Relaxed structures from a DFT study of a vacancy of O next to a vacancy of Zn in InGaZnO4 (P2/m)

They can include metastable forms and reference structures, such as a clean host or a free molecule. Learned potentials proposed many of the starting structures, and made any amorphous part.

A periodic cell (Ga24In24O95Zn23), relaxed in DD-r2SCAN (24.7% exact exchange):
166
Lattice="-9.4467 3.2725 -8.5453 -1.9887 -9.8174 8.5453 -7.7065 6.545 8.5453" pbc="T T T"
O -11.363 4.859 -5.435
O -8.601 3.29 -5.29
In -10.43 -0.024 -4.283
In -7.59 1.63 -4.339
In -10.434 3.287 -4.181
O -6.618 -0.01 -3.304
O -12.345 3.296 -3.253
O -9.492 -1.648 -3.171
O -9.491 1.624 -3.161
Zn -12.368 0.001 -1.304
Zn -6.747 0.027 -1.347
Zn -12.371 3.28 -1.269
Zn -6.671 3.287 -1.317
Zn -12.364 6.531 -1.31
Ga -9.517 -1.628 -1.246
Ga -9.511 1.643 -1.221
Ga -3.813 1.657 -1.224
Ga -9.497 4.919 -1.206
Ga -15.183 8.142 -1.228
O -10.4 3.281 -1.058
O -10.406 -3.27 -1.027
O -10.407 0.005 -1.046
O -4.786 0.037 -1.005
O -7.689 -1.631 -0.922
O -13.384 1.633 -0.94
O -7.684 1.658 -0.918
O -13.376 4.905 -0.888
O -3.583 -1.626 0.651
O -1.068 -0.088 0.819
O -9.488 -4.89 0.932
O -9.505 -1.618 0.924
O -9.493 1.642 0.915
O -3.777 1.636 0.895
O -9.481 4.898 0.932
O -12.473 -3.286 1.019
O -6.77 -3.256 1.043
O -12.462 -0.005 1.032
O -6.761 -0.004 1.034
O -12.455 3.257 1.035
O -6.757 3.275 1.023
O -15.177 4.875 1.03
O -15.179 8.204 0.977
Zn -16.241 6.532 1.147
O -12.446 6.539 1.07
Ga -7.653 -4.908 1.236
Ga -13.375 -1.64 1.22
Ga -7.678 -1.628 1.235
Ga -13.367 1.629 1.234
Ga -7.661 1.642 1.247
Ga -13.357 4.904 1.232
Zn -10.476 -6.547 1.293
Zn -10.505 -3.258 1.306
Zn -4.8 -3.274 1.281
Zn -10.502 0.017 1.346
Zn -4.791 0.001 1.265
Zn -10.497 3.269 1.346
Ga -1.882 -1.665 1.406
O -13.367 -1.644 3.149
O -7.655 -4.904 3.162
O -4.813 -3.217 3.244
O -7.665 -1.636 3.158
O -1.965 -1.59 3.228
O -4.794 -0.046 3.222
O -13.375 1.625 3.16
O -7.645 1.627 3.156
O -13.311 4.902 3.189
O -7.632 4.936 3.163
O -16.272 6.552 3.228
O -13.347 8.181 3.169
O -10.542 -3.259 3.277
O -10.53 0.033 3.313
O -16.254 3.245 3.279
O -10.567 3.277 3.308
O -4.839 3.263 3.279
O -10.515 6.505 3.333
In -3.842 -4.906 4.204
In -6.711 0.001 4.242
In -3.853 1.625 4.234
In -15.289 4.912 4.197
In -6.715 -6.542 4.28
In -9.574 -4.902 4.264
In -12.427 -3.273 4.262
In -6.713 -3.264 4.265
In -15.285 -1.645 4.265
In -9.572 -1.624 4.297
In -12.426 -0.003 4.281
In -15.288 1.628 4.274
In -12.431 3.252 4.28
In -6.726 3.266 4.343
In -9.527 4.871 4.312
In -12.421 6.547 4.275
In -3.872 -1.633 4.359
In -9.553 1.665 4.379
O -8.622 -6.555 5.249
O -2.882 -6.543 5.261
O -14.309 -3.296 5.25
O -8.6 -3.276 5.269
O -2.882 -3.29 5.264
O -14.317 -0.007 5.271
O -8.578 -0.014 5.283
O -14.32 3.289 5.258
O -8.586 3.288 5.258
O -5.776 -8.196 5.409
O -11.481 -4.889 5.396
O -5.753 -4.895 5.368
O -11.492 -1.639 5.397
O -5.784 -1.629 5.394
O -17.211 1.639 5.393
O -11.52 1.64 5.417
O -5.735 1.597 5.365
O -11.424 4.911 5.525
Zn -2.922 -6.506 7.223
Zn -8.644 -3.256 7.246
Zn -14.352 -0.014 7.245
Zn -14.441 3.261 7.214
Ga -5.773 -4.895 7.301
Ga -11.482 -1.638 7.333
Ga -5.776 -1.626 7.336
Zn -8.635 0.057 7.251
Ga -11.495 1.608 7.336
Ga -5.762 1.643 7.292
Ga -17.185 1.653 7.313
Ga -11.775 4.891 7.324
O -6.688 -6.524 7.493
O -12.391 -3.272 7.524
O -6.673 -3.269 7.508
O -18.037 0 7.539
O -12.409 -0.022 7.543
O -6.66 0.012 7.539
O -3.958 -8.154 7.618
O -9.656 -4.897 7.624
O -3.946 -4.9 7.632
O -15.338 -1.644 7.646
O -9.652 -1.626 7.634
O -15.372 1.622 7.633
O -12.496 3.221 7.559
O -6.526 3.26 7.586
O -9.731 1.552 7.707
O -5.76 -4.918 9.467
O -11.471 -1.653 9.494
O -5.745 -1.654 9.46
O -11.519 1.648 9.536
O -8.733 -3.27 9.573
O -14.459 0.008 9.596
O -8.728 -0.015 9.639
O -8.767 3.318 9.615
Ga -3.932 -8.192 9.742
Ga -9.644 1.656 9.656
Ga -9.635 -4.902 9.788
Zn -6.773 -3.277 9.849
Ga -15.343 -1.641 9.773
Ga -9.637 -1.634 9.775
Zn -6.769 -0.011 9.839
Zn -6.792 -6.535 9.858
Zn -12.478 -3.284 9.886
Zn -12.491 -0.012 9.852
O -9.66 -1.673 11.729
O -9.642 1.644 11.675
O -6.804 -3.276 11.819
O -12.537 -0.026 11.835
In -8.689 -3.282 12.831
In -11.557 -1.649 12.844
In -8.708 0.001 12.773
O -7.728 -4.897 13.938
O -10.593 -3.297 13.915
Zn -10.489 -3.101 15.813

A periodic cell (Ga24In24O95Zn23, charge +2), relaxed in r2SCAN:
166
Lattice="-9.5138 3.2959 -8.5977 -2.0024 -9.8877 8.5977 -7.7605 6.5918 8.5977" pbc="T T T"
O -11.434 4.871 -5.48
O -8.666 3.298 -5.35
In -7.646 1.641 -4.396
In -10.489 -0.005 -4.212
In -10.502 3.297 -4.221
O -6.687 -0.001 -3.338
O -12.421 3.292 -3.269
O -9.538 -1.657 -3.15
O -9.537 1.651 -3.154
Zn -6.808 0.058 -1.379
Zn -6.726 3.315 -1.364
Zn -12.464 0.007 -1.265
Zn -12.452 3.297 -1.282
Zn -12.446 6.573 -1.314
Ga -9.567 -1.641 -1.206
Ga -9.573 1.668 -1.206
Ga -3.849 1.67 -1.239
Ga -9.564 4.95 -1.223
Ga -15.288 8.186 -1.226
O -10.473 -3.302 -1.048
O -10.475 0.016 -1.025
O -4.848 0.047 -1.012
O -10.476 3.31 -1.023
O -7.709 -1.617 -0.9
O -13.491 1.66 -0.91
O -7.732 1.693 -0.873
O -13.464 4.928 -0.895
O -3.609 -1.641 0.652
O -1.063 -0.112 0.811
O -9.542 -4.941 0.908
O -9.559 -1.655 0.913
O -3.805 1.632 0.893
O -12.558 -3.323 0.993
O -6.766 -3.281 1.039
O -12.562 -0.015 1.018
O -9.572 1.654 0.979
O -15.287 4.911 1.025
O -9.567 4.94 0.997
O -12.533 6.589 1.045
O -15.275 8.257 0.952
O -6.82 0.03 1.118
O -12.525 3.28 1.081
O -6.809 3.307 1.138
Ga -7.682 -4.938 1.209
Zn -4.78 -3.322 1.248
Ga -13.478 -1.664 1.211
Ga -7.706 -1.642 1.232
Ga -13.484 1.642 1.214
Ga -13.445 4.94 1.223
Zn -16.342 6.583 1.151
Zn -10.544 -6.604 1.282
Zn -10.577 -3.303 1.296
Zn -10.587 -0.011 1.308
Zn -4.835 0.004 1.277
Ga -7.73 1.671 1.277
Ga -1.891 -1.687 1.408
Zn -10.572 3.298 1.37
O -7.706 -4.945 3.147
O -13.476 -1.691 3.15
O -13.499 1.627 3.147
O -4.805 -3.291 3.227
O -7.717 -1.665 3.168
O -1.967 -1.638 3.245
O -4.84 -0.056 3.248
O -13.4 4.944 3.197
O -16.421 6.592 3.233
O -13.445 8.257 3.152
O -10.629 -3.319 3.268
O -10.641 -0.045 3.287
O -7.764 1.702 3.281
O -16.43 3.267 3.273
O -4.805 3.262 3.257
O -7.78 4.845 3.324
O -10.618 6.61 3.316
O -10.553 3.304 3.403
In -15.412 4.944 4.196
In -6.759 -6.579 4.266
In -9.639 -4.961 4.261
In -3.89 -4.939 4.35
In -12.516 -3.322 4.283
In -6.756 -3.303 4.255
In -15.385 -1.674 4.296
In -9.65 -1.696 4.3
In -12.559 -0.046 4.266
In -6.767 -0.029 4.29
In -9.7 1.544 4.346
In -15.415 1.628 4.27
In -3.849 1.607 4.256
In -12.548 3.266 4.27
In -6.659 3.252 4.281
In -9.699 4.983 4.325
In -12.539 6.625 4.285
In -3.897 -1.662 4.363
O -8.679 -6.613 5.266
O -2.919 -6.614 5.339
O -14.407 -3.341 5.294
O -8.66 -3.339 5.292
O -2.905 -3.3 5.346
O -8.657 -0.095 5.311
O -14.443 -0.02 5.298
O -14.454 3.312 5.263
O -5.82 -8.229 5.427
O -11.553 -4.942 5.433
O -5.822 -4.933 5.416
O -11.578 -1.673 5.425
O -5.816 -1.672 5.425
O -17.33 1.613 5.438
O -11.715 1.612 5.375
O -5.786 1.615 5.389
O -11.523 4.975 5.535
O -9.204 2.746 6.039
O -9.648 1.901 7.197
Zn -14.549 3.304 7.228
Zn -2.945 -6.568 7.318
Zn -8.72 -3.292 7.261
Zn -14.424 -0.002 7.278
Zn -8.681 0.061 7.281
Ga -11.572 1.681 7.28
Ga -5.799 1.661 7.346
Ga -5.839 -4.928 7.369
Ga -11.553 -1.649 7.361
Ga -5.832 -1.646 7.381
Ga -17.295 1.649 7.38
Ga -11.859 4.954 7.36
O -6.765 -6.578 7.57
O -12.467 -3.297 7.592
O -6.759 -3.29 7.577
O -18.172 -0.017 7.562
O -12.441 0.016 7.567
O -6.711 0.019 7.567
O -12.588 3.269 7.566
O -6.605 3.278 7.62
O -3.993 -8.236 7.66
O -9.724 -4.941 7.717
O -3.987 -4.941 7.664
O -15.434 -1.646 7.666
O -9.699 -1.63 7.694
O -15.456 1.644 7.672
O -11.402 1.678 9.365
O -5.812 -4.945 9.508
O -5.827 -1.659 9.516
O -11.555 -1.632 9.536
O -8.841 0.091 9.525
O -14.509 0.018 9.614
O -8.827 3.319 9.624
O -8.837 -3.308 9.725
Ga -3.96 -8.27 9.79
Ga -15.43 -1.637 9.799
Ga -9.714 -1.625 9.825
Zn -6.825 -6.59 9.871
Ga -9.732 -4.953 9.857
Zn -12.575 -3.277 9.902
Zn -6.843 -3.306 9.906
Zn -12.529 0.046 9.864
Zn -6.831 0.002 9.884
Ga -9.655 1.712 9.996
O -9.718 -1.652 11.796
O -6.884 -3.336 11.891
O -12.594 0.037 11.861
O -9.71 1.646 11.857
In -8.768 -3.323 12.917
In -11.65 -1.628 12.894
In -8.758 -0.02 12.975
O -7.821 -4.994 14.01
O -10.698 -3.366 13.999
Zn -10.567 -3.133 15.914

A periodic cell (Ga24In24O95Zn23), relaxed in r2SCAN:
166
Lattice="-9.5138 3.2959 -8.5977 -2.0024 -9.8877 8.5977 -7.7605 6.5918 8.5977" pbc="T T T"
O -11.444 4.893 -5.472
O -8.661 3.313 -5.332
In -7.644 1.642 -4.366
In -10.503 -0.024 -4.309
In -10.508 3.31 -4.209
O -6.666 -0.009 -3.317
O -12.433 3.319 -3.268
O -9.559 -1.659 -3.187
O -9.556 1.635 -3.179
Zn -6.795 0.026 -1.352
Zn -12.456 0.002 -1.31
Zn -12.458 3.304 -1.275
Zn -6.719 3.311 -1.322
Zn -12.45 6.577 -1.317
Ga -9.586 -1.638 -1.248
Ga -9.579 1.655 -1.226
Ga -3.842 1.669 -1.227
Ga -9.565 4.954 -1.21
Ga -15.291 8.197 -1.228
O -10.478 3.305 -1.062
O -10.484 -3.293 -1.028
O -10.486 0.006 -1.049
O -4.825 0.037 -1.004
O -7.741 -1.643 -0.926
O -13.475 1.645 -0.942
O -7.735 1.67 -0.92
O -13.465 4.941 -0.893
O -3.611 -1.638 0.661
O -1.071 -0.091 0.816
O -9.557 -4.924 0.934
O -9.575 -1.628 0.926
O -3.809 1.65 0.899
O -9.564 1.655 0.919
O -9.552 4.932 0.936
O -12.555 -3.308 1.02
O -6.814 -3.279 1.044
O -12.544 -0.005 1.033
O -6.805 -0.004 1.036
O -12.538 3.281 1.036
O -6.8 3.299 1.024
O -15.286 4.909 1.024
O -15.287 8.26 0.977
O -12.528 6.585 1.074
Ga -7.706 -4.943 1.24
Ga -13.468 -1.65 1.224
Ga -7.732 -1.64 1.239
Ga -13.46 1.64 1.238
Ga -13.45 4.939 1.236
Zn -16.356 6.578 1.154
Zn -10.548 -6.595 1.296
Zn -10.578 -3.281 1.31
Zn -4.833 -3.296 1.285
Zn -4.825 -0.001 1.27
Ga -7.715 1.655 1.252
Ga -1.892 -1.679 1.409
Zn -10.575 0.018 1.352
Zn -10.571 3.292 1.353
O -7.709 -4.94 3.178
O -13.462 -1.655 3.165
O -7.721 -1.648 3.175
O -1.977 -1.602 3.246
O -4.828 -0.046 3.235
O -13.47 1.637 3.176
O -7.702 1.641 3.174
O -13.408 4.936 3.205
O -7.686 4.971 3.181
O -16.386 6.597 3.237
O -13.442 8.24 3.185
O -10.616 -3.282 3.288
O -4.846 -3.241 3.257
O -10.603 0.035 3.328
O -16.368 3.269 3.291
O -10.642 3.3 3.322
O -4.875 3.287 3.294
O -10.588 6.55 3.347
In -3.869 -4.941 4.232
In -15.398 4.947 4.227
In -6.762 -6.588 4.308
In -9.641 -4.937 4.288
In -12.514 -3.296 4.285
In -6.761 -3.288 4.29
In -15.393 -1.657 4.291
In -9.64 -1.635 4.323
In -12.513 -0.002 4.308
In -6.758 0.002 4.268
In -15.395 1.639 4.3
In -3.881 1.637 4.26
In -12.519 3.275 4.308
In -9.594 4.904 4.34
In -12.509 6.593 4.3
In -3.899 -1.645 4.382
In -9.62 1.678 4.407
In -6.776 3.289 4.373
O -8.684 -6.602 5.287
O -2.902 -6.589 5.3
O -14.409 -3.32 5.288
O -8.661 -3.3 5.308
O -2.902 -3.314 5.302
O -14.419 -0.007 5.31
O -8.638 -0.014 5.323
O -14.423 3.312 5.297
O -8.648 3.312 5.308
O -5.816 -8.255 5.446
O -11.561 -4.924 5.431
O -5.792 -4.93 5.404
O -11.573 -1.652 5.433
O -5.824 -1.641 5.429
O -5.775 1.608 5.404
O -17.331 1.652 5.429
O -11.601 1.651 5.456
O -11.507 4.946 5.556
Zn -2.941 -6.551 7.27
Zn -8.706 -3.279 7.293
Zn -14.453 -0.015 7.292
Zn -8.697 0.056 7.299
Ga -5.803 1.656 7.346
Zn -14.542 3.285 7.262
Ga -5.815 -4.93 7.351
Ga -11.563 -1.651 7.381
Ga -5.818 -1.638 7.383
Ga -11.573 1.618 7.389
Ga -17.307 1.664 7.362
Ga -11.855 4.927 7.37
O -6.741 -6.571 7.543
O -12.483 -3.297 7.576
O -6.726 -3.292 7.559
O -18.168 -0.001 7.591
O -12.501 -0.024 7.594
O -6.713 0.011 7.59
O -12.587 3.246 7.612
O -6.586 3.283 7.635
O -3.983 -8.209 7.669
O -9.722 -4.932 7.674
O -3.97 -4.934 7.681
O -15.441 -1.658 7.694
O -9.718 -1.638 7.684
O -15.476 1.633 7.682
O -9.791 1.568 7.751
O -5.804 -4.953 9.521
O -11.555 -1.665 9.55
O -5.788 -1.666 9.516
O -8.789 -3.293 9.627
O -14.555 0.008 9.65
O -11.603 1.659 9.586
O -8.784 -0.015 9.694
Ga -9.71 1.669 9.714
O -8.823 3.342 9.665
Ga -3.96 -8.25 9.797
Ga -9.702 -4.936 9.845
Ga -15.449 -1.653 9.83
Ga -9.703 -1.646 9.832
Zn -6.84 -6.58 9.917
Zn -12.565 -3.308 9.944
Zn -6.82 -3.3 9.907
Zn -12.578 -0.013 9.91
Zn -6.816 -0.011 9.896
O -9.711 1.656 11.741
O -9.728 -1.686 11.799
O -6.852 -3.3 11.886
O -12.624 -0.027 11.901
In -8.749 -3.305 12.912
In -11.638 -1.662 12.924
In -8.768 0.001 12.852
O -7.781 -4.933 14.029
O -10.668 -3.321 14.008
Zn -10.565 -3.124 15.913

A periodic cell (Ga24In24O95Zn23, charge +2), relaxed in HSEsol:
166
Lattice="-9.4319 3.2695 -8.5301 -1.9852 -9.8084 8.5301 -7.6937 6.5389 8.5301" pbc="T T T"
O -11.333 4.832 -5.432
O -8.591 3.272 -5.301
In -7.582 1.629 -4.362
In -10.398 -0.006 -4.181
In -10.41 3.271 -4.185
O -6.631 0 -3.316
O -12.313 3.266 -3.248
O -9.457 -1.643 -3.13
O -9.455 1.638 -3.132
Zn -6.748 0.057 -1.369
Zn -6.667 3.288 -1.358
Zn -12.354 0.008 -1.259
Zn -12.344 3.271 -1.274
Zn -12.341 6.52 -1.307
Ga -9.485 -1.627 -1.199
Ga -9.491 1.654 -1.196
Ga -3.815 1.656 -1.233
Ga -9.481 4.909 -1.215
Ga -15.158 8.121 -1.224
O -10.382 -3.275 -1.044
O -10.384 0.016 -1.021
O -4.803 0.047 -1.011
O -10.385 3.283 -1.017
O -7.643 -1.603 -0.891
O -13.371 1.646 -0.901
O -7.664 1.68 -0.862
O -13.349 4.888 -0.889
O -3.581 -1.627 0.643
O -1.056 -0.109 0.805
O -9.463 -4.902 0.898
O -9.478 -1.64 0.906
O -3.77 1.616 0.881
O -15.149 8.193 0.943
O -12.45 -3.296 0.989
O -6.709 -3.255 1.035
O -12.452 -0.013 1.016
O -9.49 1.64 0.969
O -15.158 4.872 1.017
O -9.485 4.9 0.993
O -12.431 6.538 1.039
O -6.759 0.029 1.114
O -12.417 3.256 1.078
O -6.749 3.279 1.142
Zn -16.203 6.531 1.14
Ga -7.618 -4.898 1.201
Zn -4.739 -3.293 1.243
Ga -13.36 -1.65 1.203
Ga -7.64 -1.629 1.225
Ga -13.366 1.629 1.206
Ga -13.331 4.901 1.215
Zn -10.457 -6.55 1.275
Zn -10.485 -3.276 1.289
Zn -10.495 -0.01 1.306
Zn -4.79 0.002 1.269
Ga -7.663 1.656 1.27
Ga -1.877 -1.672 1.4
Zn -10.479 3.269 1.367
O -7.641 -4.904 3.127
O -13.357 -1.676 3.129
O -7.649 -1.651 3.148
O -13.382 1.616 3.127
O -13.333 8.192 3.132
O -10.536 -3.292 3.249
O -4.765 -3.262 3.208
O -1.95 -1.624 3.224
O -4.797 -0.054 3.229
O -4.748 3.237 3.229
O -13.284 4.904 3.177
O -16.279 6.54 3.213
O -10.546 -0.04 3.272
O -7.7 1.691 3.262
O -16.286 3.242 3.254
O -7.711 4.808 3.298
O -10.533 6.569 3.288
O -10.456 3.276 3.39
In -6.702 -6.525 4.231
In -9.556 -4.921 4.227
In -12.406 -3.294 4.25
In -6.697 -3.275 4.224
In -12.45 -0.044 4.233
In -15.281 1.616 4.236
In -3.812 1.593 4.223
In -12.439 3.241 4.239
In -6.587 3.229 4.22
In -15.279 4.906 4.163
In -3.857 -4.897 4.313
In -15.249 -1.658 4.262
In -9.565 -1.682 4.266
In -3.863 -1.648 4.33
In -6.706 -0.027 4.257
In -9.615 1.534 4.327
In -9.62 4.959 4.266
In -12.434 6.574 4.251
O -8.605 -6.559 5.219
O -14.282 -3.313 5.247
O -8.586 -3.313 5.246
O -14.319 -0.018 5.25
O -14.33 3.287 5.217
O -2.892 -6.558 5.289
O -2.878 -3.273 5.297
O -8.578 -0.098 5.264
O -11.62 1.599 5.332
O -5.736 1.609 5.336
O -5.77 -8.163 5.379
O -11.452 -4.902 5.388
O -5.771 -4.894 5.369
O -11.478 -1.66 5.378
O -5.764 -1.658 5.379
O -17.181 1.602 5.39
O -11.416 4.937 5.485
O -9.151 2.683 6.037
O -9.582 1.85 7.148
Zn -8.643 -3.267 7.202
Zn -14.305 -0.003 7.217
Zn -8.604 0.049 7.223
Ga -11.484 1.66 7.227
Zn -14.425 3.278 7.169
Zn -2.92 -6.513 7.255
Ga -5.786 -4.887 7.308
Ga -11.455 -1.637 7.302
Ga -5.78 -1.632 7.322
Ga -17.146 1.637 7.319
Ga -5.75 1.649 7.28
Ga -11.759 4.913 7.296
O -6.705 -6.524 7.508
O -12.36 -3.273 7.531
O -6.698 -3.263 7.512
O -18.015 -0.017 7.492
O -12.341 0.009 7.505
O -6.651 0.019 7.501
O -12.48 3.242 7.503
O -3.956 -8.168 7.597
O -3.949 -4.899 7.605
O -15.303 -1.634 7.606
O -9.616 -1.621 7.635
O -15.323 1.632 7.614
O -6.546 3.253 7.558
O -9.639 -4.904 7.662
O -11.317 1.661 9.298
O -5.761 -4.903 9.43
O -5.777 -1.645 9.439
O -11.456 -1.619 9.459
O -14.389 0.017 9.544
O -8.765 0.084 9.46
O -8.756 3.291 9.552
Ga -3.923 -8.204 9.715
O -8.759 -3.28 9.651
Ga -15.302 -1.624 9.723
Zn -6.761 -6.538 9.787
Ga -9.646 -4.913 9.779
Zn -6.782 -3.278 9.832
Zn -12.47 -3.249 9.819
Ga -9.629 -1.613 9.751
Zn -12.426 0.042 9.792
Zn -6.772 0.003 9.81
Ga -9.577 1.694 9.914
O -9.636 -1.641 11.708
O -6.823 -3.307 11.803
O -12.487 0.038 11.775
O -9.628 1.634 11.765
In -8.691 -3.294 12.816
In -11.55 -1.61 12.793
In -8.682 -0.019 12.87
O -7.754 -4.957 13.889
O -10.608 -3.339 13.877
Zn -10.474 -3.103 15.78

A periodic cell (Ga24In24O95Zn23, charge +1, net moment 1 μB), relaxed in HSEsol:
166
Lattice="-9.4319 3.2695 -8.5301 -1.9852 -9.8084 8.5301 -7.6937 6.5389 8.5301" pbc="T T T"
O -11.339 4.847 -5.43
O -8.587 3.276 -5.297
In -10.414 -0.025 -4.279
In -7.585 1.629 -4.336
In -10.413 3.278 -4.183
O -6.613 -0.002 -3.3
O -9.475 -1.641 -3.164
O -9.473 1.621 -3.156
O -12.317 3.287 -3.247
Zn -12.351 0.008 -1.3
Zn -6.743 0.041 -1.35
Zn -12.348 3.28 -1.273
Zn -6.665 3.285 -1.33
Zn -12.343 6.522 -1.317
Ga -9.498 -1.625 -1.237
Ga -9.499 1.644 -1.222
Ga -3.813 1.658 -1.226
Ga -9.482 4.91 -1.212
Ga -15.171 8.128 -1.231
O -10.392 -3.266 -1.029
O -10.392 0.01 -1.028
O -4.793 0.04 -1.009
O -10.386 3.279 -1.038
O -7.665 -1.616 -0.914
O -13.356 1.643 -0.918
O -7.674 1.667 -0.891
O -13.353 4.9 -0.889
O -3.593 -1.622 0.651
O -1.066 -0.088 0.802
O -9.478 -4.897 0.913
O -9.488 -1.628 0.913
O -9.489 1.641 0.946
O -3.773 1.626 0.88
O -15.172 8.179 0.924
O -12.449 -3.283 1.01
O -6.749 -3.249 1.033
O -12.443 -0.003 1.027
O -15.163 4.89 0.978
O -9.478 4.897 0.963
O -6.755 0.012 1.068
O -12.415 3.263 1.064
O -6.744 3.271 1.07
O -12.432 6.537 1.061
Ga -7.639 -4.901 1.218
Ga -13.352 -1.637 1.21
Ga -7.662 -1.624 1.234
Ga -13.342 1.632 1.23
Ga -13.336 4.904 1.223
Zn -16.232 6.529 1.152
Zn -10.463 -6.549 1.277
Zn -10.488 -3.264 1.292
Zn -4.787 -3.269 1.276
Zn -10.492 -0.001 1.315
Zn -4.786 0.002 1.267
Ga -7.658 1.648 1.251
Ga -1.887 -1.657 1.398
Zn -10.473 3.269 1.351
O -7.643 -4.898 3.145
O -13.343 -1.647 3.141
O -13.346 8.185 3.146
O -4.801 -3.217 3.234
O -7.653 -1.633 3.161
O -1.961 -1.591 3.221
O -4.791 -0.043 3.223
O -13.335 1.631 3.16
O -7.667 1.662 3.201
O -4.783 3.256 3.246
O -13.283 4.893 3.184
O -7.656 4.884 3.211
O -16.245 6.54 3.213
O -10.525 -3.272 3.259
O -10.528 -0.013 3.286
O -16.225 3.252 3.264
O -10.52 6.544 3.304
O -10.461 3.275 3.361
In -9.557 -4.909 4.238
In -3.836 -4.893 4.206
In -12.403 -3.278 4.245
In -3.826 1.614 4.224
In -15.267 4.909 4.202
In -6.709 -6.528 4.261
In -6.699 -3.266 4.253
In -9.557 -1.654 4.286
In -15.245 -1.64 4.253
In -3.864 -1.634 4.347
In -12.415 -0.018 4.274
In -6.695 -0.009 4.251
In -15.26 1.632 4.259
In -9.571 1.573 4.331
In -12.405 3.251 4.284
In -6.635 3.257 4.277
In -9.549 4.949 4.276
In -12.421 6.563 4.252
O -8.612 -6.552 5.235
O -14.28 -3.296 5.238
O -14.295 3.289 5.248
O -2.875 -6.529 5.251
O -8.585 -3.292 5.259
O -2.873 -3.283 5.258
O -14.297 -0.002 5.26
O -8.573 -0.027 5.276
O -5.725 1.604 5.346
O -8.565 3.268 5.301
O -5.774 -8.18 5.391
O -11.456 -4.893 5.383
O -5.748 -4.891 5.36
O -11.469 -1.65 5.385
O -5.769 -1.634 5.388
O -17.179 1.643 5.374
O -11.483 1.633 5.391
O -11.388 4.915 5.501
Zn -2.915 -6.491 7.21
Zn -8.631 -3.267 7.226
Zn -14.33 -0.014 7.232
Zn -14.417 3.265 7.203
Ga -5.768 -4.886 7.293
Ga -11.461 -1.64 7.32
Ga -5.767 -1.624 7.33
Zn -8.627 0.039 7.251
Ga -11.469 1.607 7.327
Ga -5.761 1.645 7.289
Ga -17.156 1.653 7.296
Ga -11.765 4.895 7.305
O -6.692 -6.516 7.493
O -12.373 -3.276 7.523
O -6.675 -3.261 7.508
O -18.015 -0.001 7.498
O -12.387 -0.022 7.51
O -6.658 0.011 7.514
O -12.473 3.222 7.52
O -6.597 3.256 7.501
O -3.952 -8.135 7.595
O -9.641 -4.901 7.64
O -3.937 -4.889 7.617
O -15.319 -1.65 7.616
O -9.628 -1.642 7.631
O -15.34 1.625 7.618
O -9.687 1.579 7.658
O -5.753 -4.906 9.439
O -5.74 -1.642 9.448
O -11.458 -1.638 9.465
O -11.497 1.649 9.475
O -8.727 -3.282 9.601
O -14.433 0.005 9.558
O -8.715 -0.012 9.605
Ga -9.623 1.66 9.632
O -8.755 3.322 9.581
Ga -3.924 -8.184 9.718
Ga -15.327 -1.637 9.737
Zn -6.767 -6.53 9.808
Ga -9.63 -4.907 9.773
Zn -12.468 -3.264 9.836
Zn -6.762 -3.27 9.83
Ga -9.624 -1.636 9.76
Zn -12.473 -0.003 9.829
Zn -6.76 -0.001 9.818
O -9.63 1.644 11.646
O -9.649 -1.674 11.714
O -6.794 -3.276 11.799
O -12.519 -0.007 11.804
In -8.691 0.007 12.749
In -8.67 -3.272 12.814
In -11.544 -1.619 12.819
O -7.72 -4.908 13.893
O -10.587 -3.298 13.886
Zn -10.474 -3.078 15.784
